Relaxed structures from a DFT study of Al(N(CH3)2)F adsorbed on Al-terminated γ-TiAl(110)

They can include metastable forms and reference structures, such as a clean host or a free molecule. Learned potentials proposed many of the starting structures, and made any amorphous part.

A slab (Al49C2FH6NTi36), relaxed in rev-vdW-DF2 with the first 48 atoms held:
95
Lattice="12.1905 0 0 -4.0635 11.2331 0 0 0 27.5" pbc="T T F"
Al 0 1.404 6
Al 4.064 1.404 6
Al 8.127 1.404 6
Al 0 4.212 6
Al 4.064 4.212 6
Al 8.127 4.212 6
Al 0 7.021 6
Al 4.064 7.021 6
Al 8.127 7.021 6
Al 0 9.829 6
Al 4.064 9.829 6
Al 8.127 9.829 6
Ti 2.032 0 7.404
Ti 6.095 0 7.404
Ti 10.159 0 7.404
Ti 2.032 2.808 7.404
Ti 6.095 2.808 7.404
Ti 10.159 2.808 7.404
Ti -2.032 5.617 7.404
Ti 2.032 5.617 7.404
Ti 6.095 5.617 7.404
Ti -2.032 8.425 7.404
Ti 2.032 8.425 7.404
Ti 6.095 8.425 7.404
Al 0 1.404 8.808
Al 4.064 1.404 8.808
Al 8.127 1.404 8.808
Al 0 4.212 8.808
Al 4.064 4.212 8.808
Al 8.127 4.212 8.808
Al 0 7.021 8.808
Al 4.064 7.021 8.808
Al 8.127 7.021 8.808
Al 0 9.829 8.808
Al 4.064 9.829 8.808
Al 8.127 9.829 8.808
Ti 2.032 0 10.212
Ti 6.095 0 10.212
Ti 10.159 0 10.212
Ti 2.032 2.808 10.212
Ti 6.095 2.808 10.212
Ti 10.159 2.808 10.212
Ti -2.032 5.617 10.212
Ti 2.032 5.617 10.212
Ti 6.095 5.617 10.212
Ti -2.032 8.425 10.212
Ti 2.032 8.425 10.212
Ti 6.095 8.425 10.212
Al -0.005 1.396 11.637
Al 4.061 1.404 11.629
Al 8.126 1.407 11.622
Al -0.005 4.205 11.635
Al 4.065 4.206 11.634
Al 8.13 4.224 11.629
Al 0.001 7.019 11.63
Al 4.062 7.015 11.633
Al 8.131 7.034 11.64
Al 4.057 9.816 11.628
Al 8.135 9.834 11.65
Al 0.004 9.833 11.652
Ti 6.128 2.814 13.038
Ti 10.136 2.81 13.038
Ti -2.036 5.634 13.043
Ti 2.038 5.588 13.035
Ti 6.096 5.621 13.041
Ti 2.063 11.225 13.03
Ti 6.041 11.225 13.039
Ti 2.057 0.006 13.092
Ti 2.008 2.793 13.052
Ti -2.003 8.445 13.074
Ti 2.025 8.411 13.054
Ti 6.078 8.429 13.06
Al 4.132 1.431 14.309
Al 0.026 6.983 14.335
Al -0.08 1.406 14.352
Al 8.122 1.406 14.366
Al -0.019 4.2 14.362
Al 4.078 4.199 14.355
Al 8.13 4.228 14.36
Al 4.054 7.004 14.363
Al 8.121 7.035 14.366
Al 4.037 9.816 14.379
Al 8.075 9.84 14.37
Al 0.138 9.782 14.557
Al -1.913 11.182 15.731
N -0.473 10.048 16.457
H -1.723 8.329 16.557
H 4.949 0.416 16.822
F 1.411 0.602 17.106
C -0.976 8.855 17.171
C 0.49 10.755 17.33
H -0.151 8.151 17.388
H 1.347 10.1 17.569
H -1.443 9.148 18.127
H 0.006 11.068 18.27

A slab (Al49C2FH6NTi36), relaxed in rev-vdW-DF2 with the first 48 atoms held:
95
Lattice="12.1905 0 0 -4.0635 11.2331 0 0 0 27.5" pbc="T T F"
Al 0 1.404 6
Al 4.064 1.404 6
Al 8.127 1.404 6
Al 0 4.212 6
Al 4.064 4.212 6
Al 8.127 4.212 6
Al 0 7.021 6
Al 4.064 7.021 6
Al 8.127 7.021 6
Al 0 9.829 6
Al 4.064 9.829 6
Al 8.127 9.829 6
Ti 2.032 0 7.404
Ti 6.095 0 7.404
Ti 10.159 0 7.404
Ti 2.032 2.808 7.404
Ti 6.095 2.808 7.404
Ti 10.159 2.808 7.404
Ti -2.032 5.617 7.404
Ti 2.032 5.617 7.404
Ti 6.095 5.617 7.404
Ti -2.032 8.425 7.404
Ti 2.032 8.425 7.404
Ti 6.095 8.425 7.404
Al 0 1.404 8.808
Al 4.064 1.404 8.808
Al 8.127 1.404 8.808
Al 0 4.212 8.808
Al 4.064 4.212 8.808
Al 8.127 4.212 8.808
Al 0 7.021 8.808
Al 4.064 7.021 8.808
Al 8.127 7.021 8.808
Al 0 9.829 8.808
Al 4.064 9.829 8.808
Al 8.127 9.829 8.808
Ti 2.032 0 10.212
Ti 6.095 0 10.212
Ti 10.159 0 10.212
Ti 2.032 2.808 10.212
Ti 6.095 2.808 10.212
Ti 10.159 2.808 10.212
Ti -2.032 5.617 10.212
Ti 2.032 5.617 10.212
Ti 6.095 5.617 10.212
Ti -2.032 8.425 10.212
Ti 2.032 8.425 10.212
Ti 6.095 8.425 10.212
Al -0.005 1.396 11.637
Al 4.061 1.404 11.629
Al 8.126 1.407 11.622
Al -0.005 4.205 11.635
Al 4.065 4.206 11.634
Al 8.13 4.224 11.629
Al 0.001 7.018 11.63
Al 4.062 7.014 11.633
Al 8.131 7.034 11.64
Al 4.057 9.816 11.628
Al 8.135 9.834 11.65
Al 0.004 9.833 11.652
Ti 6.128 2.814 13.037
Ti 10.135 2.81 13.038
Ti -2.036 5.634 13.043
Ti 2.038 5.588 13.035
Ti 6.097 5.621 13.042
Ti 2.063 11.225 13.03
Ti 6.041 11.225 13.039
Ti 2.058 0.006 13.091
Ti 2.008 2.793 13.052
Ti -2.003 8.446 13.074
Ti 2.025 8.411 13.054
Ti 6.078 8.429 13.06
Al 4.132 1.432 14.309
Al 0.025 6.983 14.336
Al -0.08 1.406 14.352
Al 8.122 1.405 14.365
Al -0.02 4.2 14.362
Al 4.078 4.199 14.355
Al 8.13 4.228 14.36
Al 4.054 7.004 14.363
Al 8.122 7.035 14.366
Al 4.037 9.816 14.379
Al 8.075 9.839 14.37
Al 0.14 9.782 14.558
Al -1.913 11.179 15.73
N -0.47 10.051 16.458
H -1.716 8.331 16.566
H 4.951 0.422 16.814
F 1.407 0.596 17.104
C -0.969 8.859 17.177
C 0.493 10.763 17.327
H -0.143 8.157 17.395
H 1.35 10.111 17.57
H -1.435 9.154 18.133
H 0.009 11.082 18.265

A slab (Al49C2FH6NTi36), relaxed in rev-vdW-DF2 with the first 48 atoms held:
95
Lattice="12.1905 0 0 -4.0635 11.2331 0 0 0 27.5" pbc="T T F"
Al 0 1.404 6
Al 4.064 1.404 6
Al 8.127 1.404 6
Al 0 4.212 6
Al 4.064 4.212 6
Al 8.127 4.212 6
Al 0 7.021 6
Al 4.064 7.021 6
Al 8.127 7.021 6
Al 0 9.829 6
Al 4.064 9.829 6
Al 8.127 9.829 6
Ti 2.032 0 7.404
Ti 6.095 0 7.404
Ti 10.159 0 7.404
Ti 2.032 2.808 7.404
Ti 6.095 2.808 7.404
Ti 10.159 2.808 7.404
Ti -2.032 5.617 7.404
Ti 2.032 5.617 7.404
Ti 6.095 5.617 7.404
Ti -2.032 8.425 7.404
Ti 2.032 8.425 7.404
Ti 6.095 8.425 7.404
Al 0 1.404 8.808
Al 4.064 1.404 8.808
Al 8.127 1.404 8.808
Al 0 4.212 8.808
Al 4.064 4.212 8.808
Al 8.127 4.212 8.808
Al 0 7.021 8.808
Al 4.064 7.021 8.808
Al 8.127 7.021 8.808
Al 0 9.829 8.808
Al 4.064 9.829 8.808
Al 8.127 9.829 8.808
Ti 2.032 0 10.212
Ti 6.095 0 10.212
Ti 10.159 0 10.212
Ti 2.032 2.808 10.212
Ti 6.095 2.808 10.212
Ti 10.159 2.808 10.212
Ti -2.032 5.617 10.212
Ti 2.032 5.617 10.212
Ti 6.095 5.617 10.212
Ti -2.032 8.425 10.212
Ti 2.032 8.425 10.212
Ti 6.095 8.425 10.212
Al -0.003 1.401 11.632
Al 4.062 1.397 11.629
Al 8.129 1.408 11.627
Al -0.006 4.215 11.633
Al 4.066 4.202 11.63
Al 8.13 4.218 11.634
Al -0.003 7.029 11.635
Al 4.064 7.014 11.628
Al 8.132 7.03 11.642
Al 4.063 9.82 11.629
Al 0.006 9.829 11.658
Al 8.123 9.827 11.651
Ti 2.019 2.802 13.027
Ti 6.111 2.799 13.047
Ti 10.152 2.814 13.043
Ti -2.033 5.64 13.05
Ti 2.046 5.596 13.029
Ti 6.084 5.604 13.035
Ti 2.071 11.224 13.045
Ti 6.064 11.226 13.04
Ti 2.044 8.415 13.057
Ti 6.08 8.416 13.058
Ti -2.026 8.471 13.109
Ti -2.04 11.227 13.079
Al -0.044 1.401 14.339
Al 4.089 1.392 14.312
Al 0.029 6.997 14.333
Al 8.133 1.407 14.364
Al -0.005 4.205 14.354
Al 4.067 4.186 14.355
Al 8.127 4.219 14.355
Al 4.062 6.998 14.363
Al 8.108 7.014 14.357
Al 4.062 9.818 14.382
Al 7.945 9.796 14.495
Al 0.203 9.776 14.567
Al -2.013 10.73 15.581
F -3.486 10.06 16.38
N -0.503 10.02 16.544
H -1.447 8.117 16.687
H 4.632 0.6 16.866
C -0.775 8.761 17.272
C 0.363 10.879 17.376
H 0.166 8.209 17.452
H 1.332 10.383 17.561
H -1.25 8.969 18.246
H -0.112 11.095 18.348

A slab (Al49C2FH6NTi36), relaxed in rev-vdW-DF2 with the first 48 atoms held:
95
Lattice="12.1905 0 0 -4.0635 11.2331 0 0 0 27.5" pbc="T T F"
Al 0 1.404 6
Al 4.064 1.404 6
Al 8.127 1.404 6
Al 0 4.212 6
Al 4.064 4.212 6
Al 8.127 4.212 6
Al 0 7.021 6
Al 4.064 7.021 6
Al 8.127 7.021 6
Al 0 9.829 6
Al 4.064 9.829 6
Al 8.127 9.829 6
Ti 2.032 0 7.404
Ti 6.095 0 7.404
Ti 10.159 0 7.404
Ti 2.032 2.808 7.404
Ti 6.095 2.808 7.404
Ti 10.159 2.808 7.404
Ti -2.032 5.617 7.404
Ti 2.032 5.617 7.404
Ti 6.095 5.617 7.404
Ti -2.032 8.425 7.404
Ti 2.032 8.425 7.404
Ti 6.095 8.425 7.404
Al 0 1.404 8.808
Al 4.064 1.404 8.808
Al 8.127 1.404 8.808
Al 0 4.212 8.808
Al 4.064 4.212 8.808
Al 8.127 4.212 8.808
Al 0 7.021 8.808
Al 4.064 7.021 8.808
Al 8.127 7.021 8.808
Al 0 9.829 8.808
Al 4.064 9.829 8.808
Al 8.127 9.829 8.808
Ti 2.032 0 10.212
Ti 6.095 0 10.212
Ti 10.159 0 10.212
Ti 2.032 2.808 10.212
Ti 6.095 2.808 10.212
Ti 10.159 2.808 10.212
Ti -2.032 5.617 10.212
Ti 2.032 5.617 10.212
Ti 6.095 5.617 10.212
Ti -2.032 8.425 10.212
Ti 2.032 8.425 10.212
Ti 6.095 8.425 10.212
Al -0.004 1.413 11.642
Al 4.061 1.397 11.628
Al 8.131 1.411 11.635
Al 4.064 4.203 11.629
Al 0 7.013 11.634
Al 4.067 7.025 11.626
Al 8.125 7.016 11.627
Al 0 9.82 11.629
Al 4.068 9.834 11.635
Al 8.123 9.83 11.634
Al 0.005 4.212 11.653
Al 8.121 4.21 11.656
Ti 2.072 5.609 13.045
Ti 6.063 5.606 13.039
Ti -2.034 8.417 13.027
Ti 2.044 8.417 13.045
Ti 6.089 8.428 13.044
Ti -2.025 11.215 13.033
Ti 2.013 11.217 13.032
Ti 10.168 0.02 13.05
Ti 2.044 2.801 13.057
Ti 6.08 2.794 13.057
Ti 10.159 2.853 13.109
Ti 10.152 5.608 13.08
Al 8.1 1.379 14.329
Al 0.037 7.008 14.335
Al 8.096 7.013 14.316
Al 0.021 1.395 14.361
Al 4.061 1.382 14.363
Al 4.069 4.201 14.382
Al 4.071 7.024 14.364
Al 0.001 9.806 14.356
Al 4.065 9.834 14.353
Al 8.126 9.817 14.356
Al 0.181 4.179 14.495
Al 7.92 4.159 14.565
Al 10.136 5.106 15.581
F -0.584 4.44 16.384
N 8.621 4.401 16.542
H 9.552 2.493 16.692
H 7.568 6.226 16.861
C 8.879 3.141 17.272
H 7.934 2.595 17.445
C 7.758 5.268 17.369
H 6.781 4.784 17.545
H 9.348 3.346 18.249
H 8.228 5.475 18.345

A slab (Al49C2FH6NTi36), relaxed in rev-vdW-DF2 with the first 48 atoms held:
95
Lattice="12.1905 0 0 -4.0635 11.2331 0 0 0 27.5" pbc="T T F"
Al 0 1.404 6
Al 4.064 1.404 6
Al 8.127 1.404 6
Al 0 4.212 6
Al 4.064 4.212 6
Al 8.127 4.212 6
Al 0 7.021 6
Al 4.064 7.021 6
Al 8.127 7.021 6
Al 0 9.829 6
Al 4.064 9.829 6
Al 8.127 9.829 6
Ti 2.032 0 7.404
Ti 6.095 0 7.404
Ti 10.159 0 7.404
Ti 2.032 2.808 7.404
Ti 6.095 2.808 7.404
Ti 10.159 2.808 7.404
Ti -2.032 5.617 7.404
Ti 2.032 5.617 7.404
Ti 6.095 5.617 7.404
Ti -2.032 8.425 7.404
Ti 2.032 8.425 7.404
Ti 6.095 8.425 7.404
Al 0 1.404 8.808
Al 4.064 1.404 8.808
Al 8.127 1.404 8.808
Al 0 4.212 8.808
Al 4.064 4.212 8.808
Al 8.127 4.212 8.808
Al 0 7.021 8.808
Al 4.064 7.021 8.808
Al 8.127 7.021 8.808
Al 0 9.829 8.808
Al 4.064 9.829 8.808
Al 8.127 9.829 8.808
Ti 2.032 0 10.212
Ti 6.095 0 10.212
Ti 10.159 0 10.212
Ti 2.032 2.808 10.212
Ti 6.095 2.808 10.212
Ti 10.159 2.808 10.212
Ti -2.032 5.617 10.212
Ti 2.032 5.617 10.212
Ti 6.095 5.617 10.212
Ti -2.032 8.425 10.212
Ti 2.032 8.425 10.212
Ti 6.095 8.425 10.212
Al -0.009 1.408 11.627
Al 4.058 1.393 11.648
Al 8.137 1.407 11.639
Al 0.002 4.221 11.625
Al 4.063 4.204 11.631
Al 8.126 4.207 11.636
Al 0.004 7.032 11.631
Al 4.067 7.025 11.635
Al 8.121 7.015 11.624
Al -0.003 9.835 11.646
Al 4.076 9.827 11.64
Al 8.116 9.823 11.634
Ti 2.031 2.803 13.029
Ti -2.029 5.628 13.029
Ti 2.048 5.62 13.034
Ti 6.079 5.603 13.034
Ti -2.039 8.43 13.038
Ti -2.12 11.223 13.028
Ti 6.147 -0.001 13.066
Ti 10.163 0 13.063
Ti 6.092 2.792 13.062
Ti 10.181 2.816 13.06
Ti 2.042 8.441 13.06
Ti 6.115 8.423 13.068
Al 0.002 4.251 14.334
Al 0.012 7.031 14.35
Al 8.111 6.978 14.326
Al 4.096 1.386 14.396
Al 8.155 1.414 14.376
Al -0.066 1.483 14.438
Al 4.057 4.2 14.366
Al 8.131 4.211 14.351
Al 4.07 7.019 14.359
Al 0.037 9.838 14.387
Al 4.095 9.825 14.382
Al 8.063 9.755 14.537
Al 1.815 0.022 15.631
F 0.77 1.414 16.225
H -1.955 8.39 16.397
N -3.409 9.938 16.501
H 7.145 11.209 17.016
H 8.692 7.905 17.146
C -2.768 8.731 17.053
C 7.714 10.369 17.432
H 7.017 9.53 17.603
H -2.357 8.937 18.058
H 8.134 10.675 18.406
